Relaxed structures from a DFT study of S substituting for Al at the coincidence interface of RuAl(110) with Si-terminated 3C-SiC(111)

They can include metastable forms and reference structures, such as a clean host or a free molecule. Learned potentials proposed many of the starting structures, and made any amorphous part.

A periodic cell (Al77C80Ru78SSi80), relaxed in r2SCAN with the first 66 atoms held:
316
Lattice="-8.9482 8.4365 0 -5.9655 -12.6547 0 -0.5415 -0.1772 22.9711" pbc="T T T"
Si -8.289 -10.577 20.204
Si -5.266 -9.76 20.234
Si -10.53 -8.459 20.198
Si -4.512 -6.818 20.2
Si -12.781 -6.377 20.186
Si -9.772 -5.571 20.23
Si -6.78 -4.674 20.187
Si -14.988 -4.277 20.176
Si -3.815 -3.89 20.176
Si -11.979 -3.455 20.225
Si -9.026 -2.583 20.207
Si -6.049 -1.75 20.206
Si -3.044 -0.958 20.249
Si -11.249 -0.465 20.199
Si -8.294 0.38 20.213
Si -5.274 1.254 20.211
Si -10.504 2.497 20.154
Si -7.533 3.328 20.23
Si -9.776 5.386 20.202
Si -7.515 -7.658 20.253
C -7.003 -9.369 20.807
C -9.242 -7.257 20.842
C -3.278 -5.556 20.793
C -11.516 -5.171 20.834
C -8.513 -4.281 20.769
C -5.529 -3.414 20.829
C -2.553 -2.675 20.818
C -10.742 -2.168 20.755
C -12.961 -0.067 20.777
C -10.011 0.809 20.804
C -7.011 1.589 20.839
C -9.258 3.713 20.79
C -6.299 4.602 20.774
C -8.579 6.693 20.828
C -6.235 -6.356 20.936
C -13.73 -3.068 20.883
C -7.768 -1.312 20.882
C -4.812 -0.457 20.858
C -1.851 0.372 20.894
C -4.04 2.533 20.858
Ru -6.372 -0.106 22.499
Ru -6.388 -4.475 22.636
Ru -15.377 -4.432 22.608
Ru -3.488 -0.151 22.619
Ru -9.481 -8.559 22.699
Ru -6.478 -8.618 22.744
Ru -3.326 -4.41 22.695
Ru -9.369 -4.341 22.678
Ru -9.439 -0.077 22.74
Al -11.008 1.851 22.734
Al -10.937 -6.439 22.801
Ru -12.351 -4.352 22.76
Al -4.968 -2.362 22.795
Al -2.024 -2.256 22.817
Al -10.909 -2.214 22.808
Al -7.884 -2.237 22.832
Al -7.847 1.945 22.787
Ru -6.439 4.141 22.818
Al -7.944 6.161 22.79
Al -7.885 -10.7 22.891
Al -7.975 -6.51 22.857
Al -4.991 -6.472 22.894
Al -13.923 -2.303 22.874
Ru -12.575 -0.149 22.872
Al -4.851 2.02 22.853
Ru -9.382 3.953 22.886
Al -7.373 -4.187 1.827
Al -4.397 -4.207 1.835
Ru -5.884 -2.088 1.837
Ru -8.904 2.176 1.819
Ru -8.889 6.318 1.833
Ru -5.909 -10.549 1.908
Al -10.325 -8.414 1.907
Al -7.418 -8.413 1.865
Ru -11.863 -6.305 1.895
Ru -8.901 -6.274 1.891
Ru -5.925 -6.307 1.933
Al -13.367 -4.204 1.897
Al -10.407 -4.172 1.909
Ru -11.877 -2.058 1.886
Ru -8.871 -2.089 1.856
Ru -2.94 -2.066 1.86
Al -10.335 0.018 1.902
Al -7.377 0.026 1.858
Al -4.425 0.017 1.852
Al -1.403 -0.002 1.89
Ru -11.873 2.099 1.903
Ru -5.88 2.123 1.854
Ru -2.9 2.095 1.905
Al -10.461 4.25 1.949
Al -4.488 -8.423 1.988
Al -7.352 4.244 1.987
Al -7.385 -10.547 4.027
Ru -8.872 -8.429 3.993
Ru -5.94 -8.429 4.032
Al -10.375 -6.309 4.007
Al -7.415 -6.307 4.027
Al -4.423 -6.321 4.04
Ru -14.856 -4.215 3.996
Ru -11.891 -4.2 3.991
Ru -8.881 -4.192 3.965
Ru -5.903 -4.196 3.961
Ru -2.96 -4.207 3.998
Al -13.376 -2.088 4.03
Al -10.384 -2.083 3.981
Al -7.391 -2.084 3.983
Al -4.41 -2.089 4.005
Al -1.454 -2.099 3.98
Ru -11.872 0.027 4.012
Ru -8.884 0.03 3.971
Ru -5.904 0.014 3.961
Ru -2.922 0.007 3.991
Al -10.38 2.131 4.009
Al -7.42 2.132 3.971
Al -4.409 2.12 4.006
Ru -8.913 4.236 3.991
Ru -5.887 4.229 3.999
Al -7.409 6.334 3.993
Al -10.376 -4.197 6.04
Al -10.369 -8.431 6.083
Al -7.413 -8.433 6.135
Al -4.43 -8.417 6.113
Ru -11.876 -6.298 6.094
Ru -8.895 -6.316 6.131
Al -13.384 -4.2 6.108
Al -7.41 -4.203 6.058
Al -4.431 -4.214 6.107
Ru -11.87 -2.077 6.116
Ru -8.911 -2.087 6.084
Ru -5.904 -2.109 6.104
Al -10.388 0.028 6.101
Al -7.405 0.007 6.074
Al -4.408 -0.002 6.078
Al -1.44 0.004 6.123
Ru -11.88 2.135 6.146
Ru -8.902 2.127 6.13
Ru -5.936 2.112 6.076
Ru -2.911 2.099 6.117
Al -10.403 4.223 6.101
Al -7.428 4.234 6.052
Ru -8.939 6.346 6.1
Ru -5.922 -10.542 6.164
Ru -5.926 -6.323 6.154
Ru -2.919 -2.11 6.155
Ru -8.93 -4.217 8.144
Al -7.435 -2.103 8.129
Al -4.448 2.099 8.099
Ru -5.949 4.226 8.136
Al -7.462 6.264 8.093
Ru -8.916 -8.45 8.217
Al -10.416 -6.314 8.207
Ru -5.963 -4.259 8.196
Ru -11.878 -4.148 8.204
Al -4.41 -2.144 8.248
Al -13.355 -2.004 8.191
Al -10.395 -2.049 8.225
Ru -8.896 0.034 8.197
Ru -5.887 -0.018 8.153
Al -7.383 2.105 8.241
Ru -8.909 4.208 8.206
Al -7.396 -10.577 8.284
Ru -5.925 -8.399 8.273
Al -7.459 -6.347 8.295
Al -4.448 -6.315 8.299
Ru -14.799 -4.263 8.327
Ru -2.941 -4.224 8.254
Al -1.445 -2.124 8.326
Ru -2.928 -0.034 8.256
Ru -11.896 0.08 8.25
Al -10.38 2.124 8.309
S -13.226 -4.001 10.018
Al -10.534 -8.305 10.132
Al -7.429 -8.552 10.218
Ru -12.176 -6.104 10.198
Al -7.535 -4.226 10.185
Al -4.534 -4.22 10.159
Al -10.282 -4.142 10.245
Al -7.301 0.037 10.191
Al -10.417 0.055 10.231
Al -10.307 4.181 10.212
Al -7.386 4.224 10.177
Al -4.449 -8.474 10.287
Ru -8.869 -2.062 10.298
Ru -6.027 -2.133 10.258
Al -4.476 -0.161 10.278
Al -1.547 -0.015 10.306
Ru -5.701 2.085 10.327
Ru -5.839 -10.696 10.405
Ru -9.068 -6.322 10.429
Ru -3.047 2.118 10.365
Ru -11.849 -2.142 10.454
Ru -8.789 2.051 10.529
Ru -11.984 2.191 10.647
Ru -8.945 6.269 10.556
Ru -6.111 -6.325 10.828
Ru -2.969 -2.264 10.796
Si -12.694 -6.367 12.526
Si -10.39 2.415 12.532
Si -8.295 -10.543 12.616
Si -5.357 -9.785 12.599
Si -4.498 -6.831 12.606
Si -9.739 -5.489 12.608
Si -15.002 -4.149 12.623
Si -3.839 -3.769 12.641
Si -9.024 -2.528 12.637
Si -6.064 -1.655 12.58
Si -11.307 -0.581 12.648
Si -5.344 1.323 12.629
Si -7.596 3.256 12.607
Si -9.759 5.455 12.624
Si -10.55 -8.519 12.674
Si -7.561 -7.587 12.664
Si -6.774 -4.622 12.68
Si -11.962 -3.293 12.656
Si -3.113 -0.788 12.7
Si -8.326 0.485 12.656
C -3.27 -5.503 13.12
C -6.268 -6.347 13.205
C -11.488 -5.055 13.219
C -2.554 -2.524 13.195
C -6.326 4.585 13.236
C -8.496 6.759 13.155
C -7.061 -9.283 13.293
C -9.299 -7.209 13.264
C -8.506 -4.231 13.299
C -5.541 -3.367 13.292
C -13.721 -2.985 13.325
C -7.781 -1.242 13.28
C -4.832 -0.391 13.293
C -13.034 -0.077 13.273
C -1.822 0.424 13.298
C -10.071 0.749 13.311
C -9.301 3.772 13.29
C -10.71 -2.157 13.424
C -7.05 1.656 13.382
C -4.053 2.501 13.358
Si -3.29 -5.536 15.1
Si -11.506 -5.08 15.133
Si -2.579 -2.548 15.15
Si -6.306 4.599 15.138
Si -8.523 6.723 15.116
Si -7.051 -9.3 15.177
Si -9.283 -7.206 15.176
Si -6.277 -6.367 15.157
Si -8.521 -4.239 15.179
Si -5.549 -3.389 15.169
Si -13.741 -2.984 15.186
Si -10.745 -2.146 15.245
Si -7.785 -1.271 15.173
Si -4.819 -0.417 15.178
Si -13.014 -0.057 15.163
Si -1.823 0.407 15.183
Si -10.034 0.783 15.181
Si -7.043 1.662 15.218
Si -4.054 2.506 15.217
Si -9.289 3.76 15.157
C -5.027 -5.105 15.735
C -11.032 4.186 15.743
C -6.537 -10.995 15.799
C -8.769 -8.883 15.828
C -5.791 -8.052 15.793
C -11.022 -6.781 15.765
C -8.013 -5.948 15.775
C -13.249 -4.687 15.775
C -10.253 -3.852 15.83
C -7.272 -2.976 15.799
C -4.299 -2.125 15.78
C -12.499 -1.731 15.824
C -1.317 -1.306 15.76
C -9.504 -0.88 15.84
C -6.536 -0.028 15.836
C -3.55 0.808 15.83
C -11.773 1.223 15.766
C -8.794 2.07 15.8
C -5.794 2.928 15.82
C -8.039 5.027 15.761
Si -6.539 -10.998 17.687
Si -8.772 -8.883 17.712
Si -5.785 -8.063 17.699
Si -11.023 -6.791 17.671
Si -8.019 -5.957 17.687
Si -5.036 -5.115 17.651
Si -13.252 -4.688 17.669
Si -10.261 -3.85 17.711
Si -7.278 -2.987 17.685
Si -4.302 -2.147 17.682
Si -12.497 -1.733 17.701
Si -1.322 -1.32 17.677
Si -9.512 -0.88 17.702
Si -6.537 -0.029 17.711
Si -3.554 0.805 17.71
Si -11.763 1.214 17.665
Si -8.778 2.062 17.681
Si -5.792 2.928 17.694
Si -11.026 4.172 17.654
Si -8.037 5.01 17.668
C -8.271 -10.591 18.323
C -5.28 -9.765 18.323
C -10.51 -8.468 18.303
C -7.505 -7.63 18.341
C -4.544 -6.795 18.301
C -12.767 -6.377 18.292
C -9.761 -5.549 18.32
C -6.764 -4.693 18.286
C -14.999 -4.264 18.292
C -3.808 -3.845 18.275
C -12.009 -3.439 18.317
C -9 -2.577 18.319
C -6.029 -1.727 18.321
C -3.057 -0.897 18.337
C -11.248 -0.466 18.295
C -8.269 0.376 18.326
C -5.28 1.236 18.329
C -10.519 2.478 18.27
C -7.528 3.316 18.311
C -9.773 5.424 18.286

A periodic cell (Al77C80Ru78SSi80), relaxed in r2SCAN with the first 66 atoms held:
316
Lattice="-8.9482 8.4365 0 -5.9655 -12.6547 0 -0.5415 -0.1772 22.9711" pbc="T T T"
Si -8.289 -10.577 20.204
Si -5.266 -9.76 20.234
Si -10.53 -8.459 20.198
Si -4.512 -6.818 20.2
Si -12.781 -6.377 20.186
Si -9.772 -5.571 20.23
Si -6.78 -4.674 20.187
Si -14.988 -4.277 20.176
Si -3.815 -3.89 20.176
Si -11.979 -3.455 20.225
Si -9.026 -2.583 20.207
Si -6.049 -1.75 20.206
Si -3.044 -0.958 20.249
Si -11.249 -0.465 20.199
Si -8.294 0.38 20.213
Si -5.274 1.254 20.211
Si -10.504 2.497 20.154
Si -7.533 3.328 20.23
Si -9.776 5.386 20.202
Si -7.515 -7.658 20.253
C -7.003 -9.369 20.807
C -9.242 -7.257 20.842
C -3.278 -5.556 20.793
C -11.516 -5.171 20.834
C -8.513 -4.281 20.769
C -5.529 -3.414 20.829
C -2.553 -2.675 20.818
C -10.742 -2.168 20.755
C -12.961 -0.067 20.777
C -10.011 0.809 20.804
C -7.011 1.589 20.839
C -9.258 3.713 20.79
C -6.299 4.602 20.774
C -8.579 6.693 20.828
C -6.235 -6.356 20.936
C -13.73 -3.068 20.883
C -7.768 -1.312 20.882
C -4.812 -0.457 20.858
C -1.851 0.372 20.894
C -4.04 2.533 20.858
Ru -6.372 -0.106 22.499
Ru -6.388 -4.475 22.636
Ru -15.377 -4.432 22.608
Ru -3.488 -0.151 22.619
Ru -9.481 -8.559 22.699
Ru -6.478 -8.618 22.744
Ru -3.326 -4.41 22.695
Ru -9.369 -4.341 22.678
Ru -9.439 -0.077 22.74
Al -11.008 1.851 22.734
Al -10.937 -6.439 22.801
Ru -12.351 -4.352 22.76
Al -4.968 -2.362 22.795
Al -2.024 -2.256 22.817
Al -10.909 -2.214 22.808
Al -7.884 -2.237 22.832
Al -7.847 1.945 22.787
Ru -6.439 4.141 22.818
Al -7.944 6.161 22.79
Al -7.885 -10.7 22.891
Al -7.975 -6.51 22.857
Al -4.991 -6.472 22.894
Al -13.923 -2.303 22.874
Ru -12.575 -0.149 22.872
Al -4.851 2.02 22.853
Ru -9.382 3.953 22.886
Al -7.372 -4.18 1.83
Al -4.386 -4.2 1.832
Ru -5.878 -2.08 1.833
Al -4.422 0.026 1.849
Ru -8.9 2.187 1.82
Ru -8.887 6.327 1.833
Ru -5.907 -10.541 1.909
Al -10.321 -8.406 1.908
Al -7.416 -8.404 1.864
Ru -11.86 -6.298 1.893
Ru -8.899 -6.265 1.885
Ru -5.916 -6.299 1.928
Al -13.362 -4.197 1.899
Al -10.405 -4.164 1.908
Ru -11.874 -2.052 1.886
Ru -8.869 -2.079 1.856
Ru -2.934 -2.057 1.861
Al -10.332 0.026 1.905
Al -7.373 0.034 1.858
Al -1.398 0.006 1.889
Ru -11.865 2.108 1.903
Ru -5.878 2.133 1.855
Ru -2.895 2.103 1.907
Al -4.478 -8.415 1.988
Al -10.453 4.26 1.953
Al -7.351 4.254 1.989
Ru -5.882 -4.179 3.949
Al -7.374 -10.529 4.038
Ru -8.864 -8.411 3.992
Ru -5.928 -8.412 4.025
Al -10.374 -6.292 4.002
Al -7.398 -6.286 4.003
Al -4.406 -6.305 4.037
Ru -14.85 -4.201 3.997
Ru -11.883 -4.185 3.996
Ru -8.882 -4.173 3.963
Ru -2.942 -4.189 4.002
Al -13.372 -2.073 4.027
Al -10.382 -2.067 3.989
Al -7.376 -2.07 3.971
Al -4.395 -2.071 4.003
Al -1.433 -2.084 3.998
Ru -11.864 0.038 4.02
Ru -8.874 0.046 3.972
Ru -5.895 0.033 3.96
Ru -2.914 0.026 3.986
Al -10.369 2.143 4.014
Al -7.412 2.147 3.978
Al -4.405 2.139 4.008
Ru -8.903 4.248 4.002
Ru -5.884 4.248 3.999
Al -7.416 6.349 3.982
Al -7.377 -4.171 6.023
Al -10.374 -8.402 6.078
Al -7.388 -8.408 6.125
Al -4.42 -8.396 6.124
Ru -11.909 -6.273 6.08
Ru -8.861 -6.28 6.084
Ru -5.906 -6.297 6.138
Al -13.372 -4.172 6.114
Al -10.386 -4.174 6.061
Al -4.402 -4.189 6.097
Ru -11.884 -2.065 6.125
Ru -8.881 -2.067 6.068
Ru -5.885 -2.077 6.095
Al -10.371 0.047 6.101
Al -7.394 0.039 6.078
Al -4.398 0.029 6.073
Al -1.432 0.029 6.107
Ru -5.924 2.142 6.083
Ru -2.908 2.132 6.12
Ru -8.892 2.156 6.145
Al -10.386 4.249 6.116
Al -7.406 4.252 6.074
Ru -8.899 6.354 6.138
Ru -5.898 -10.512 6.174
Ru -2.901 -2.083 6.155
Ru -11.859 2.154 6.153
Al -10.402 -6.354 8.044
Ru -8.908 -4.176 8.149
Al -7.397 -2.063 8.123
Al -10.397 -1.966 8.11
Al -4.436 2.148 8.107
Ru -8.892 -8.388 8.198
Ru -14.862 -4.214 8.226
Ru -5.933 -4.232 8.163
Al -4.401 -2.115 8.241
Ru -5.872 0.022 8.156
Ru -2.932 -0.01 8.246
Ru -8.872 0.061 8.219
Al -7.372 2.144 8.248
Ru -8.876 4.27 8.236
Ru -5.941 4.263 8.169
Al -7.409 -10.523 8.258
Ru -5.905 -8.365 8.275
Al -7.421 -6.31 8.262
Al -4.419 -6.29 8.283
Ru -11.791 -4.186 8.285
Ru -2.913 -4.187 8.269
Al -13.329 -2.07 8.281
Al -1.429 -2.088 8.344
Ru -11.882 0.095 8.259
Al -10.36 2.154 8.321
Al -7.413 6.383 8.26
S -10.239 -3.958 9.999
Al -10.408 -8.34 10.134
Al -4.522 -4.196 10.148
Al -7.458 -8.485 10.213
Al -7.401 -4.183 10.164
Al -13.378 -4.128 10.201
Ru -8.911 -2.135 10.24
Al -10.394 0.059 10.243
Al -7.29 0.053 10.208
Al -10.273 4.214 10.224
Al -7.36 4.278 10.213
Al -4.403 -8.456 10.293
Ru -11.871 -6.28 10.331
Ru -9.212 -6.037 10.275
Ru -5.997 -2.097 10.262
Al -4.447 -0.125 10.279
Al -1.489 0.065 10.258
Ru -5.706 2.108 10.334
Ru -5.879 -10.522 10.38
Ru -11.778 -2.17 10.438
Ru -3.026 2.13 10.359
Ru -8.778 2.088 10.54
Ru -11.992 2.212 10.649
Ru -8.866 6.496 10.736
Ru -6.141 -6.321 10.846
Ru -2.921 -2.288 10.84
Si -12.735 -6.406 12.543
Si -10.4 2.402 12.53
Si -8.295 -10.545 12.612
Si -5.368 -9.781 12.601
Si -4.505 -6.839 12.606
Si -9.745 -5.546 12.594
Si -15.01 -4.199 12.626
Si -3.852 -3.785 12.646
Si -12.015 -3.319 12.629
Si -9.007 -2.514 12.624
Si -6.066 -1.659 12.58
Si -11.312 -0.581 12.64
Si -5.351 1.32 12.634
Si -7.612 3.239 12.616
Si -10.561 -8.524 12.676
Si -7.575 -7.606 12.68
Si -6.783 -4.637 12.675
Si -3.122 -0.784 12.706
Si -8.329 0.484 12.66
Si -9.808 5.428 12.666
C -3.279 -5.514 13.127
C -6.278 -6.36 13.207
C -11.504 -5.078 13.176
C -2.586 -2.528 13.214
C -8.521 6.712 13.17
C -7.065 -9.294 13.31
C -9.302 -7.233 13.297
C -8.526 -4.244 13.257
C -5.553 -3.379 13.291
C -13.752 -2.999 13.322
C -7.782 -1.244 13.285
C -4.84 -0.394 13.297
C -13.038 -0.086 13.273
C -1.822 0.413 13.292
C -10.076 0.739 13.312
C -9.318 3.754 13.301
C -6.343 4.562 13.252
C -10.727 -2.184 13.378
C -7.057 1.647 13.392
C -4.059 2.493 13.363
Si -3.299 -5.545 15.103
Si -11.517 -5.101 15.115
Si -6.317 4.583 15.15
Si -8.538 6.698 15.132
Si -7.058 -9.31 15.188
Si -9.29 -7.223 15.184
Si -6.286 -6.376 15.157
Si -8.535 -4.252 15.157
Si -5.557 -3.4 15.168
Si -13.759 -2.996 15.184
Si -2.596 -2.555 15.161
Si -10.756 -2.163 15.217
Si -7.79 -1.279 15.172
Si -4.826 -0.424 15.181
Si -13.021 -0.066 15.161
Si -1.827 0.399 15.182
Si -10.042 0.772 15.18
Si -7.05 1.652 15.225
Si -4.059 2.496 15.221
Si -9.302 3.747 15.168
C -5.035 -5.114 15.736
C -11.043 4.178 15.748
C -6.545 -11.006 15.807
C -8.775 -8.896 15.841
C -5.796 -8.06 15.796
C -11.033 -6.793 15.767
C -8.022 -5.954 15.773
C -13.26 -4.703 15.762
C -10.267 -3.867 15.808
C -7.285 -2.99 15.789
C -4.312 -2.133 15.785
C -12.506 -1.745 15.81
C -1.327 -1.316 15.762
C -9.516 -0.896 15.827
C -6.543 -0.037 15.84
C -3.554 0.798 15.83
C -11.779 1.213 15.767
C -8.802 2.058 15.804
C -5.799 2.916 15.827
C -8.05 5.011 15.772
Si -6.543 -11.004 17.691
Si -8.776 -8.89 17.718
Si -5.789 -8.068 17.7
Si -11.029 -6.796 17.671
Si -8.024 -5.96 17.685
Si -5.041 -5.12 17.652
Si -13.256 -4.697 17.666
Si -10.268 -3.858 17.7
Si -7.286 -2.996 17.68
Si -4.309 -2.152 17.685
Si -12.5 -1.741 17.695
Si -1.328 -1.325 17.68
Si -9.52 -0.89 17.695
Si -6.542 -0.035 17.713
Si -3.556 0.8 17.711
Si -11.768 1.208 17.665
Si -8.784 2.054 17.684
Si -5.795 2.921 17.698
Si -11.033 4.166 17.659
Si -8.043 5.001 17.675
C -8.274 -10.597 18.327
C -5.282 -9.771 18.321
C -10.514 -8.473 18.305
C -7.508 -7.634 18.34
C -4.547 -6.799 18.302
C -12.773 -6.383 18.292
C -9.766 -5.554 18.317
C -6.769 -4.698 18.286
C -15.002 -4.27 18.291
C -3.814 -3.85 18.276
C -12.013 -3.446 18.311
C -9.007 -2.586 18.312
C -6.036 -1.734 18.32
C -3.061 -0.903 18.337
C -11.253 -0.473 18.291
C -8.276 0.367 18.324
C -5.283 1.23 18.33
C -10.524 2.473 18.271
C -7.532 3.308 18.313
C -9.778 5.419 18.288
